Relaxed structures from a DFT study of an N vacancy near the interface of Si3N4 on the polar faces of GaN

They can include metastable forms and reference structures, such as a clean host or a free molecule. Learned potentials proposed many of the starting structures, and made any amorphous part.

A reaction's end (Ga75H22N145Si50, charge +2), relaxed in r2SCAN:
292
Lattice="11.4786 0 0 -0.4415 11.4701 0 -0.2932 -0.2245 23.9293" pbc="T T T"
H 7.422 10.419 0.024
N 10.186 1.218 0.446
N 0.057 6.621 0.526
N 9.2 4.406 0.694
N 7.034 1.965 0.776
N 3.861 2.684 0.836
N 0.779 3.562 0.849
N 6.119 4.955 0.75
N 10.568 9.636 0.807
N 1.732 0.428 0.879
N 3.078 5.765 0.852
N 8.323 7.343 0.915
N 5.266 8.06 0.932
N 2.177 8.844 0.91
N 4.366 11.146 0.946
N 7.46 10.411 1.03
Ga 8.763 2.501 1.282
Ga 0.434 1.67 1.382
Ga 5.717 3.143 1.429
Ga 10.97 4.874 1.435
Ga 1.804 7.015 1.389
Ga 10.16 7.835 1.355
Ga 0.868 10.182 1.439
Ga 9.278 10.971 1.378
Ga 6.574 0.295 1.5
Ga 2.607 4.078 1.473
Ga 7.846 5.549 1.461
Ga 4.753 6.231 1.477
Ga 3.391 0.911 1.57
Ga 7.028 8.61 1.559
Ga 3.921 9.345 1.566
N 8.814 2.503 3.281
N 10.982 4.831 3.345
N 10.121 7.844 3.31
N 9.247 10.937 3.332
N 6.569 0.202 3.441
N 0.371 1.738 3.351
N 5.671 3.249 3.376
N 2.589 3.997 3.41
N 7.881 5.545 3.375
N 4.826 6.303 3.417
N 1.708 7.08 3.367
N 0.832 10.125 3.399
N 3.484 0.954 3.483
N 7.018 8.613 3.456
N 3.93 9.359 3.468
Ga 1.687 0.449 4.037
Ga 10.11 1.241 4.019
Ga 7.034 1.997 3.998
Ga 0.819 3.507 4.011
Ga 9.224 4.27 3.992
Ga 6.119 5.018 4.041
Ga 3.03 5.799 4.014
Ga -0.04 6.6 4.03
Ga 8.365 7.332 4.02
Ga 10.55 9.639 4.004
Ga 7.479 10.423 4.034
Ga 3.918 2.743 4.067
Ga 5.251 8.076 4.082
Ga 2.135 8.854 4.052
Ga 4.373 11.158 4.092
N 9.223 4.276 5.937
N 1.693 0.459 5.995
N 10.102 1.227 5.974
N 7.018 1.991 5.955
N 3.913 2.75 6.005
N 0.818 3.511 5.962
N 6.125 5.029 5.974
N 3.028 5.804 5.966
N -0.06 6.583 5.97
N 8.352 7.344 5.955
N 5.241 8.093 6.008
N 2.137 8.875 5.993
N 10.538 9.646 5.955
N 7.467 10.411 5.976
N 4.356 11.162 6.027
Ga 6.573 0.209 6.617
Ga 3.456 0.968 6.64
Ga 0.386 1.736 6.644
Ga 8.773 2.497 6.603
Ga 5.684 3.245 6.615
Ga 2.581 4.025 6.618
Ga 10.987 4.79 6.597
Ga 7.894 5.556 6.57
Ga 4.793 6.298 6.609
Ga 1.716 7.086 6.606
Ga 10.108 7.877 6.611
Ga 7.017 8.623 6.589
Ga 3.905 9.37 6.624
Ga 0.816 10.15 6.643
Ga 9.227 10.912 6.625
N 10.992 4.794 8.547
N 7.884 5.573 8.503
N 1.715 7.092 8.542
N 7.003 8.63 8.527
N 6.553 0.197 8.574
N 3.449 0.972 8.595
N 0.391 1.731 8.614
N 8.76 2.5 8.552
N 5.671 3.24 8.561
N 2.576 4.021 8.571
N 4.79 6.293 8.552
N 10.109 7.909 8.557
N 3.896 9.362 8.561
N 0.82 10.156 8.612
N 9.219 10.913 8.581
Ga 9.204 4.307 9.128
Ga -0.057 6.605 9.139
Ga 8.337 7.359 9.127
Ga 5.24 8.089 9.136
Ga 10.088 1.231 9.202
Ga 6.995 1.98 9.199
Ga 3.9 2.758 9.219
Ga 0.829 3.519 9.244
Ga 6.133 5.025 9.154
Ga 3.013 5.805 9.192
Ga 2.137 8.861 9.221
Ga 7.449 10.399 9.189
Ga 4.324 11.145 9.176
Ga 1.71 0.45 9.292
Ga 10.546 9.681 9.288
N 8.339 7.387 11.044
N 10.06 1.247 11.143
N 9.185 4.348 11.051
N 6.138 4.998 11.101
N 3 5.808 11.134
N -0.072 6.641 11.059
N 5.247 8.063 11.072
N 4.277 11.101 11.121
N 6.984 1.959 11.171
N 3.893 2.769 11.183
N 0.814 3.532 11.24
N 2.143 8.834 11.177
N 7.43 10.398 11.155
N 1.726 0.442 11.298
N 10.553 9.749 11.324
Ga 10.946 4.872 11.64
Ga 6.482 0.147 11.721
Ga 8.766 2.57 11.686
Ga 7.862 5.633 11.708
Ga 4.792 6.27 11.671
Ga 10.084 7.906 11.735
Ga 6.996 8.6 11.702
Ga 3.926 9.286 11.737
Ga 3.507 0.979 11.823
Ga 5.673 3.238 11.768
Ga 1.666 7.05 11.794
Ga 0.341 1.722 11.858
Ga 2.584 4.064 11.9
Ga 9.122 11.003 11.858
Ga 0.925 10.104 11.993
H 0.179 1.53 13.395
H 3.953 1.195 13.48
N 8.923 2.959 13.537
N 6.072 -0.073 13.551
N 10.766 5.197 13.574
N 8.054 5.79 13.633
N 4.993 6.136 13.566
N 9.98 7.825 13.64
N 6.973 8.319 13.605
N 1.383 7.111 13.72
N 4.045 8.685 13.736
N 5.554 3.174 13.845
N 2.912 4.292 13.777
N 8.974 -0.002 13.939
N 1.571 9.804 13.939
H -0.041 4.532 13.982
H 6.52 3.412 14.092
Si 9.12 4.58 14.066
Si 8.378 7.429 14.146
H 4.236 9.633 14.099
Si -0.236 6.824 14.24
Si 5.485 7.63 14.175
Si 4.518 4.689 14.291
H 0.413 2.665 14.406
Si 2.376 8.309 14.44
Si 5.481 1.304 14.473
H 9.283 10.974 14.472
Si 6.915 11.181 14.642
Si 8.779 1.715 14.675
N 0.528 3.376 15.137
N 7.186 1.389 15.24
Si 2.151 3.894 15.24
Si 0.86 10.581 15.206
N 1.48 0.79 15.482
N 10.631 10.632 15.622
N 9.172 4.32 15.736
N 3.363 2.723 15.804
N 4.604 0.458 15.904
N 10.034 1.821 15.898
N 5.689 7.664 15.896
N 8.434 7.861 15.868
N 4.647 4.891 16.016
N -0.402 6.747 15.993
N 6.575 10.237 16.027
Si 10.578 3.438 16.137
N 2.792 7.949 16.134
Si -0.158 0.787 16.227
Si 2.984 1.164 16.232
H 9.031 5.113 16.346
N 1.932 5.182 16.437
Si 7.013 8.613 16.45
H 6.582 2.187 16.745
Si 4.59 3.383 16.823
N 1.235 9.973 16.839
Si 9.793 7.548 16.857
Si 4.365 7.876 16.888
Si 5.143 10.852 16.916
Si 0.464 5.694 17.13
Si 3.432 5.353 17.204
Si -0.414 10.168 17.233
N 5.939 2.6 17.456
Si 2.457 9.071 17.481
N 4.176 9.532 17.493
N 11.042 4.155 17.594
H 6.809 6.035 17.82
N 2.546 1.269 17.886
N 10.24 8.895 17.875
N -0.191 0.277 17.965
H 1.737 0.715 18.143
N 9.408 6.41 18.067
N 4.087 6.641 18.112
N 3.616 3.913 18.177
N 6.985 8.798 18.19
H 8.972 2.096 18.283
N 6.502 0.136 18.36
N 0.582 6.668 18.559
Si 7.946 5.971 18.753
Si 6.002 1.707 18.907
Si 2.817 2.606 18.883
Si 7.202 10.4 18.934
Si 10.064 3.846 19.039
N 9.621 2.165 19.07
N 2.044 8.714 19.18
Si 10.322 0.649 19.4
N 8.396 4.445 19.351
Si 10.575 6.437 19.363
Si 10.055 9.255 19.549
N 8.864 10.653 19.487
Si 6.498 8.064 19.713
N 4.255 1.918 19.801
Si 4.267 6.141 19.813
Si 1.578 7.201 19.885
N 1.582 2.99 20.034
N 10.987 4.883 20.063
Si 1.745 10.134 20.137
N 5.435 4.807 20.168
N 2.565 5.802 20.235
N 7.517 6.827 20.226
N 6.574 2.506 20.315
N 9.928 7.74 20.289
N 0.004 9.922 20.32
N 4.91 7.735 20.369
N 6.497 9.736 20.383
N 3.613 10.399 20.369
N 2.113 0.351 20.494
Si 7.17 4.114 20.468
Si 1.206 4.609 20.612
Si 5.003 3.221 20.732
Si 3.777 0.535 20.806
Si 4.805 9.364 20.961
H -0.316 10.657 20.957
N 10.96 0.941 21.101
Si 1.114 1.589 21.07
Si 8.745 7.318 21.446
N 0.738 7.342 21.519
H 0.218 8.217 21.482
Si 7.355 10.057 21.907
N 8.349 0.246 22.186
N 7.362 4.326 22.197
N 4.514 3.479 22.343
N 0.817 4.793 22.313
N 9.582 5.993 22.335
N 8.256 8.708 22.266
N 4.1 0.815 22.441
Si 9.81 1.248 22.531
N 10.129 3.02 22.529
H 5.357 6.022 22.527
N 5.498 9.92 22.541
H 7.574 0.743 22.65
N 1.659 2.227 22.573
Si -0.118 6.212 22.646
Si 8.984 4.381 22.862
Si 5.748 4.66 22.942
Si 3.418 2.29 23.064
Si 0.396 3.333 23.066
Si 3.715 10.66 23.177
H 5.495 9.202 23.26
H 10.234 9.422 23.715
H 7.982 7.244 23.833
H 1.989 8.694 23.823
H 4.892 7.717 23.852

A reaction's end (Ga75H22N145Si50, charge +2), relaxed in r2SCAN:
292
Lattice="11.4786 0 0 -0.4415 11.4701 0 -0.2932 -0.2245 23.9293" pbc="T T T"
H 7.28 10.348 0.056
N 10.198 1.224 0.44
N 0.056 6.627 0.526
N 9.198 4.412 0.694
N 1.764 0.424 0.827
N 7.033 1.961 0.784
N 3.85 2.697 0.848
N 0.774 3.568 0.846
N 6.124 4.949 0.754
N 3.076 5.763 0.847
N 10.583 9.638 0.797
N 8.323 7.353 0.923
N 2.197 8.847 0.915
N 5.287 8.064 0.952
N 7.469 10.406 1.044
N 4.421 11.123 0.985
Ga 8.769 2.505 1.279
Ga 9.279 10.967 1.348
Ga 0.453 1.664 1.364
Ga 5.723 3.145 1.439
Ga 10.966 4.881 1.437
Ga 4.758 6.247 1.448
Ga 1.805 7.018 1.384
Ga 10.159 7.842 1.355
Ga 0.882 10.183 1.424
Ga 6.613 0.293 1.544
Ga 2.595 4.09 1.493
Ga 7.848 5.561 1.463
Ga 3.423 0.887 1.553
Ga 7.028 8.617 1.584
Ga 3.939 9.318 1.607
N 0.385 1.733 3.334
N 8.821 2.505 3.279
N 10.985 4.832 3.347
N 10.128 7.846 3.312
N 9.252 10.938 3.316
N 5.675 3.249 3.382
N 2.59 4 3.421
N 7.885 5.547 3.377
N 4.829 6.307 3.403
N 1.712 7.082 3.365
N 0.841 10.13 3.386
N 6.583 0.207 3.473
N 3.495 0.95 3.469
N 7.026 8.613 3.482
N 3.935 9.356 3.499
Ga 1.698 0.449 4.035
Ga 10.119 1.237 4.007
Ga 7.044 2.005 4.011
Ga 0.819 3.504 4.01
Ga 9.227 4.271 3.993
Ga 6.119 5.024 4.038
Ga 3.038 5.805 4.013
Ga -0.034 6.601 4.03
Ga 8.374 7.332 4.027
Ga 10.556 9.644 3.995
Ga 7.494 10.422 4.046
Ga 3.921 2.741 4.065
Ga 5.261 8.07 4.095
Ga 2.134 8.855 4.057
Ga 4.381 11.159 4.102
N 9.226 4.276 5.938
N 10.544 9.647 5.949
N 1.699 0.459 5.992
N 10.108 1.227 5.966
N 7.024 1.995 5.964
N 3.916 2.748 6.004
N 0.82 3.509 5.96
N 6.127 5.031 5.972
N 3.032 5.805 5.966
N -0.055 6.583 5.97
N 8.359 7.342 5.962
N 5.246 8.091 6.019
N 2.138 8.875 5.996
N 7.475 10.412 5.987
N 4.36 11.164 6.035
Ga 6.58 0.21 6.621
Ga 3.46 0.969 6.644
Ga 0.39 1.735 6.643
Ga 8.781 2.496 6.604
Ga 5.687 3.248 6.617
Ga 2.584 4.024 6.615
Ga 10.99 4.79 6.596
Ga 7.897 5.555 6.571
Ga 4.796 6.297 6.615
Ga 1.719 7.085 6.608
Ga 10.114 7.878 6.611
Ga 7.023 8.621 6.594
Ga 3.908 9.37 6.626
Ga 0.819 10.151 6.644
Ga 9.235 10.913 6.626
N 10.995 4.793 8.546
N 7.886 5.571 8.505
N 1.718 7.09 8.544
N 7.006 8.629 8.531
N 6.556 0.197 8.578
N 3.451 0.973 8.599
N 0.394 1.73 8.613
N 8.765 2.499 8.553
N 5.672 3.24 8.563
N 2.579 4.02 8.569
N 4.792 6.291 8.557
N 10.113 7.909 8.558
N 3.898 9.361 8.563
N 0.822 10.156 8.612
N 9.224 10.913 8.582
Ga 9.207 4.306 9.128
Ga -0.055 6.604 9.139
Ga 8.34 7.358 9.128
Ga 5.242 8.088 9.138
Ga 10.091 1.23 9.204
Ga 6.998 1.979 9.2
Ga 3.901 2.759 9.222
Ga 0.832 3.518 9.244
Ga 6.136 5.023 9.157
Ga 3.015 5.803 9.194
Ga 2.139 8.86 9.221
Ga 7.453 10.399 9.19
Ga 4.327 11.144 9.177
Ga 1.712 0.45 9.294
Ga 10.55 9.681 9.29
N 8.341 7.386 11.044
N 10.062 1.245 11.145
N 9.187 4.346 11.05
N 6.139 4.996 11.103
N 3 5.805 11.137
N -0.072 6.639 11.059
N 5.247 8.061 11.073
N 4.277 11.1 11.122
N 6.985 1.957 11.172
N 3.894 2.768 11.187
N 0.816 3.531 11.24
N 2.143 8.832 11.176
N 7.432 10.397 11.156
N 1.727 0.44 11.299
N 10.554 9.747 11.325
Ga 10.947 4.87 11.639
Ga 6.484 0.146 11.721
Ga 8.767 2.568 11.684
Ga 7.864 5.632 11.707
Ga 4.793 6.267 11.673
Ga 10.085 7.904 11.735
Ga 6.996 8.598 11.701
Ga 3.927 9.284 11.737
Ga 3.508 0.977 11.823
Ga 5.674 3.237 11.771
Ga 1.666 7.048 11.793
Ga 0.342 1.721 11.859
Ga 2.584 4.063 11.905
Ga 9.122 11.001 11.86
Ga 0.926 10.101 11.992
H 0.181 1.533 13.397
H 3.953 1.194 13.482
N 8.918 2.957 13.536
N 6.071 -0.075 13.55
N 10.765 5.193 13.572
N 8.052 5.788 13.631
N 4.992 6.132 13.569
N 9.979 7.821 13.64
N 6.971 8.316 13.604
N 1.381 7.107 13.719
N 4.044 8.682 13.734
N 5.553 3.172 13.849
N 2.911 4.291 13.784
N 8.971 -0.004 13.938
N 1.572 9.801 13.936
H -0.042 4.529 13.981
H 6.519 3.41 14.096
Si 9.117 4.577 14.064
Si 8.375 7.427 14.145
H 4.234 9.629 14.1
Si -0.238 6.82 14.24
Si 5.482 7.628 14.175
Si 4.518 4.687 14.297
H 0.416 2.669 14.407
Si 2.375 8.305 14.438
Si 5.48 1.3 14.473
H 9.281 10.974 14.472
Si 6.913 11.176 14.643
Si 8.775 1.712 14.673
N 0.528 3.377 15.142
N 7.184 1.385 15.243
Si 2.152 3.894 15.248
Si 0.859 10.581 15.199
N 1.482 0.79 15.481
N 10.629 10.634 15.611
N 9.167 4.318 15.734
N 3.363 2.721 15.809
N 4.603 0.454 15.905
N 10.033 1.82 15.893
N 5.683 7.658 15.894
N 8.43 7.857 15.865
N 4.647 4.887 16.025
N -0.404 6.74 15.992
N 6.57 10.23 16.026
Si 10.574 3.437 16.135
N 2.79 7.939 16.13
Si -0.158 0.787 16.22
Si 2.986 1.16 16.231
H 9.025 5.11 16.345
N 1.934 5.173 16.456
Si 7.007 8.605 16.453
H 6.577 2.166 16.742
Si 4.593 3.376 16.826
N 1.23 9.971 16.83
Si 9.787 7.542 16.853
Si 4.364 7.871 16.892
Si 5.14 10.844 16.917
Si 0.459 5.688 17.134
Si 3.438 5.348 17.22
Si -0.421 10.165 17.224
N 5.939 2.585 17.457
Si 2.451 9.065 17.465
N 4.167 9.529 17.487
N 11.033 4.152 17.593
H 6.795 6.029 17.816
N 2.55 1.262 17.89
N 10.236 8.891 17.866
N -0.192 0.277 17.956
H 1.726 0.722 18.134
N 9.394 6.407 18.062
N 4.088 6.64 18.124
H 8.978 2.094 18.237
N 3.627 3.9 18.188
N 6.969 8.783 18.188
N 6.499 0.123 18.365
N 0.565 6.658 18.563
Si 7.93 5.979 18.752
Si 6.018 1.694 18.907
Si 2.81 2.604 18.883
Si 7.194 10.379 18.944
N 9.601 2.162 19.045
Si 10.044 3.845 19.031
N 2.022 8.706 19.156
N 8.381 4.448 19.346
Si 10.303 0.648 19.381
Si 10.553 6.434 19.363
Si 10.032 9.252 19.538
N 8.859 10.651 19.463
Si 6.469 8.063 19.727
N 4.245 1.896 19.835
Si 4.254 6.168 19.839
Si 1.561 7.203 19.881
N 1.57 3.004 20.021
N 10.965 4.879 20.063
Si 1.714 10.129 20.091
N 5.414 4.809 20.184
N 2.549 5.807 20.236
N 7.496 6.822 20.229
N 6.566 2.514 20.31
N 9.906 7.74 20.282
N -0.015 9.918 20.307
N 4.887 7.75 20.402
N 6.507 9.708 20.383
N 3.569 10.383 20.367
N 2.06 0.355 20.465
Si 7.159 4.128 20.468
Si 1.186 4.622 20.606
Si 4.999 3.218 20.722
Si 3.715 0.509 20.769
H -0.333 10.66 20.937
Si 1.078 1.615 21.04
Si 4.805 9.395 21.041
N 10.939 0.957 21.081
Si 8.723 7.338 21.452
N 0.721 7.355 21.513
H 0.193 8.223 21.468
Si 7.301 10.065 21.944
N 8.357 0.258 22.178
N 7.357 4.326 22.198
N 0.802 4.808 22.309
N 9.571 6.004 22.337
N 8.25 8.723 22.276
N 4.543 3.417 22.353
N 3.787 0.724 22.513
Si 9.797 1.252 22.519
N 10.116 3.03 22.525
H 5.309 5.987 22.528
N 5.57 10.045 22.517
N 1.623 2.254 22.557
Si -0.132 6.226 22.645
H 7.589 0.749 22.657
H 2.857 0.316 22.753
Si 8.978 4.394 22.862
Si 5.756 4.649 22.95
Si 3.36 2.37 23.086
Si 0.361 3.354 23.064
Si 4.044 10.415 23.243
H 10.237 9.412 23.705
H 7.971 7.28 23.843
H 2.039 8.685 23.831
H 4.987 7.896 23.862

A reaction's end (Ga75H22N145Si50, charge +2), relaxed in r2SCAN:
292
Lattice="11.4786 0 0 -0.4415 11.4701 0 -0.2932 -0.2245 23.9293" pbc="T T T"
H 7.253 10.361 0.056
N 10.193 1.232 0.448
N 0.063 6.639 0.525
N 9.208 4.424 0.693
N 1.738 0.438 0.845
N 7.041 1.977 0.797
N 6.128 4.966 0.75
N 3.08 5.774 0.849
N 10.575 9.647 0.799
N 3.874 2.696 0.85
N 0.782 3.579 0.87
N 8.323 7.364 0.923
N 5.284 8.085 0.939
N 2.199 8.864 0.901
N 7.455 10.419 1.042
N 4.396 11.144 0.969
Ga 8.769 2.517 1.288
Ga 9.268 10.974 1.35
Ga 0.442 1.675 1.384
Ga 5.73 3.16 1.442
Ga 10.972 4.895 1.444
Ga 4.763 6.269 1.438
Ga 1.815 7.035 1.381
Ga 10.158 7.851 1.356
Ga 0.878 10.192 1.425
Ga 6.593 0.307 1.534
Ga 3.407 0.899 1.545
Ga 2.619 4.092 1.483
Ga 7.851 5.571 1.461
Ga 7.022 8.628 1.581
Ga 3.944 9.351 1.577
N 0.379 1.744 3.349
N 8.822 2.515 3.287
N 10.127 7.853 3.312
N 9.248 10.946 3.318
N 5.677 3.261 3.386
N 2.595 4.007 3.416
N 10.986 4.843 3.352
N 7.887 5.555 3.376
N 4.831 6.319 3.398
N 1.713 7.092 3.362
N 0.837 10.136 3.389
N 6.576 0.216 3.468
N 3.488 0.959 3.468
N 7.026 8.622 3.48
N 3.934 9.368 3.481
Ga 1.696 0.456 4.034
Ga 10.115 1.244 4.014
Ga 7.042 2.012 4.008
Ga 0.824 3.516 4.01
Ga 9.228 4.281 3.996
Ga 6.119 5.035 4.036
Ga 3.041 5.812 4.005
Ga -0.032 6.612 4.03
Ga 8.372 7.34 4.025
Ga 2.139 8.865 4.05
Ga 10.553 9.652 3.995
Ga 7.487 10.431 4.042
Ga 3.922 2.747 4.063
Ga 5.256 8.083 4.086
Ga 4.375 11.168 4.096
N 9.226 4.281 5.942
N 1.698 0.464 5.993
N 10.106 1.231 5.972
N 7.023 2 5.964
N 3.916 2.753 6.005
N 0.821 3.515 5.962
N 6.127 5.037 5.973
N 3.033 5.81 5.962
N -0.055 6.589 5.971
N 8.358 7.347 5.962
N 5.243 8.097 6.014
N 2.139 8.88 5.993
N 10.542 9.652 5.95
N 7.472 10.418 5.986
N 4.358 11.169 6.033
Ga 6.577 0.215 6.618
Ga 3.459 0.973 6.642
Ga 0.39 1.74 6.641
Ga 8.779 2.501 6.605
Ga 5.686 3.253 6.614
Ga 2.585 4.03 6.614
Ga 10.991 4.795 6.596
Ga 7.896 5.56 6.571
Ga 4.795 6.303 6.611
Ga 1.721 7.09 6.605
Ga 10.114 7.883 6.609
Ga 7.021 8.627 6.589
Ga 3.908 9.375 6.623
Ga 0.819 10.155 6.64
Ga 9.232 10.917 6.626
N 10.995 4.794 8.548
N 7.885 5.573 8.506
N 1.718 7.091 8.544
N 7.005 8.631 8.53
N 6.554 0.199 8.578
N 3.451 0.974 8.6
N 0.393 1.732 8.614
N 8.763 2.5 8.556
N 5.672 3.241 8.564
N 2.578 4.021 8.571
N 4.791 6.292 8.556
N 10.112 7.91 8.558
N 3.897 9.363 8.563
N 0.822 10.157 8.612
N 9.222 10.914 8.584
Ga 9.206 4.307 9.127
Ga -0.055 6.605 9.137
Ga 8.34 7.359 9.125
Ga 5.242 8.088 9.135
Ga 10.091 1.231 9.203
Ga 6.996 1.98 9.2
Ga 3.901 2.76 9.221
Ga 0.832 3.519 9.244
Ga 6.135 5.025 9.155
Ga 3.014 5.804 9.195
Ga 2.139 8.861 9.218
Ga 7.45 10.4 9.188
Ga 4.326 11.146 9.175
Ga 1.711 0.451 9.291
Ga 10.549 9.681 9.287
N 8.341 7.384 11.043
N 10.062 1.244 11.146
N 9.186 4.344 11.051
N 6.138 4.994 11.105
N 2.999 5.8 11.141
N -0.072 6.637 11.058
N 5.247 8.057 11.073
N 4.277 11.098 11.123
N 6.983 1.954 11.176
N 3.893 2.766 11.191
N 0.815 3.527 11.243
N 2.144 8.83 11.176
N 7.429 10.395 11.157
N 1.726 0.438 11.3
N 10.554 9.746 11.326
Ga 10.946 4.868 11.638
Ga 6.481 0.143 11.725
Ga 8.766 2.566 11.684
Ga 7.864 5.63 11.705
Ga 4.792 6.263 11.674
Ga 10.085 7.902 11.733
Ga 6.996 8.595 11.699
Ga 3.928 9.281 11.734
Ga 3.507 0.975 11.819
Ga 5.674 3.235 11.774
Ga 1.665 7.046 11.79
Ga 0.341 1.718 11.859
Ga 2.582 4.057 11.91
Ga 9.121 10.998 11.855
Ga 0.926 10.099 11.99
H 0.185 1.523 13.4
H 3.956 1.192 13.497
N 8.915 2.954 13.537
N 6.061 -0.086 13.556
N 10.766 5.187 13.574
N 8.053 5.784 13.63
N 4.986 6.124 13.572
N 9.981 7.816 13.639
N 6.973 8.31 13.601
N 1.383 7.103 13.717
N 4.051 8.674 13.732
N 2.908 4.263 13.797
N 8.963 -0.005 13.938
N 5.545 3.165 13.857
N 1.582 9.799 13.939
H -0.041 4.523 13.981
H 6.511 3.4 14.109
Si 9.116 4.573 14.064
Si 8.378 7.421 14.143
H 4.242 9.622 14.095
Si -0.236 6.814 14.238
Si 5.488 7.618 14.174
Si 4.513 4.677 14.298
H 0.406 2.661 14.409
Si 2.384 8.297 14.433
Si 5.462 1.289 14.475
H 9.273 10.97 14.466
Si 6.907 11.172 14.644
Si 8.765 1.71 14.672
N 0.52 3.363 15.15
N 7.174 1.38 15.243
Si 0.871 10.575 15.205
Si 2.146 3.872 15.262
N 1.491 0.781 15.516
N 10.638 10.631 15.607
N 9.161 4.316 15.735
N 4.602 0.443 15.934
N 10.022 1.816 15.893
N 3.339 2.694 15.856
N 5.7 7.644 15.893
N 8.434 7.848 15.864
N 4.637 4.869 16.026
N -0.404 6.733 15.991
N 6.577 10.225 16.027
Si 10.565 3.433 16.14
N 2.805 7.919 16.121
Si -0.165 0.786 16.206
Si 2.987 1.128 16.29
H 9.016 5.11 16.342
N 1.928 5.163 16.458
Si 7.017 8.602 16.456
H 6.572 2.161 16.737
Si 4.588 3.366 16.836
N 1.238 9.948 16.836
Si 9.791 7.538 16.85
Si 4.381 7.85 16.886
Si 5.154 10.832 16.927
Si 0.456 5.686 17.135
Si 3.43 5.338 17.22
Si -0.409 10.169 17.22
N 5.941 2.583 17.457
Si 2.471 9.04 17.45
N 4.183 9.51 17.475
N 11.031 4.152 17.595
H 6.811 6.04 17.826
N 10.235 8.897 17.846
N -0.182 0.292 17.947
N 2.539 1.174 17.983
H 1.589 0.795 18.093
N 9.408 6.42 18.081
N 4.098 6.623 18.116
N 3.616 3.892 18.195
N 6.986 8.789 18.191
H 8.971 2.105 18.262
N 6.515 0.125 18.37
N 0.572 6.668 18.56
Si 7.942 5.988 18.765
Si 6.029 1.698 18.908
Si 2.819 2.587 18.895
Si 10.05 3.857 19.037
Si 7.211 10.381 18.955
N 9.609 2.172 19.058
N 2.112 8.651 19.152
N 8.39 4.452 19.35
Si 10.314 0.662 19.383
Si 10.57 6.453 19.378
Si 10.061 9.267 19.51
N 8.886 10.659 19.463
Si 6.482 8.071 19.733
N 4.226 1.918 19.837
Si 4.273 6.163 19.83
Si 1.585 7.177 19.877
N 1.56 2.971 20.021
Si 1.835 10.085 20.046
N 10.984 4.887 20.063
N 5.438 4.821 20.168
N 2.563 5.779 20.228
N 7.52 6.839 20.236
N 0.083 9.966 20.169
N 6.559 2.519 20.311
N 9.936 7.781 20.299
N 3.61 10.439 20.285
N 4.893 7.753 20.385
N 6.518 9.71 20.388
Si 7.168 4.127 20.471
Si 1.197 4.613 20.617
Si 4.996 3.244 20.732
H -0.247 10.697 20.809
N 2.126 0.288 20.868
Si 3.876 0.548 20.874
Si 4.799 9.398 21.034
N 10.962 0.952 21.087
Si 1.069 1.672 21.11
N 0.745 7.349 21.504
Si 8.736 7.364 21.462
H 0.219 8.217 21.46
H 2.051 -0.08 21.849
Si 7.271 10.069 21.968
N 8.349 0.268 22.178
N 7.372 4.33 22.196
N 4.518 3.509 22.344
N 0.815 4.81 22.316
N 9.587 6.016 22.329
N 8.243 8.736 22.291
N 4.2 0.838 22.492
Si 9.793 1.256 22.541
N 10.143 3.032 22.531
H 5.381 6.042 22.526
N 5.514 10.031 22.512
H 7.571 0.78 22.618
N 1.671 2.269 22.594
Si -0.12 6.23 22.649
Si 8.993 4.402 22.861
Si 5.762 4.682 22.945
Si 3.462 2.306 23.084
Si 0.398 3.363 23.096
Si 3.977 10.622 23.18
H 10.225 9.419 23.708
H 7.968 7.294 23.844
H 2.031 8.714 23.816
H 4.996 7.938 23.851
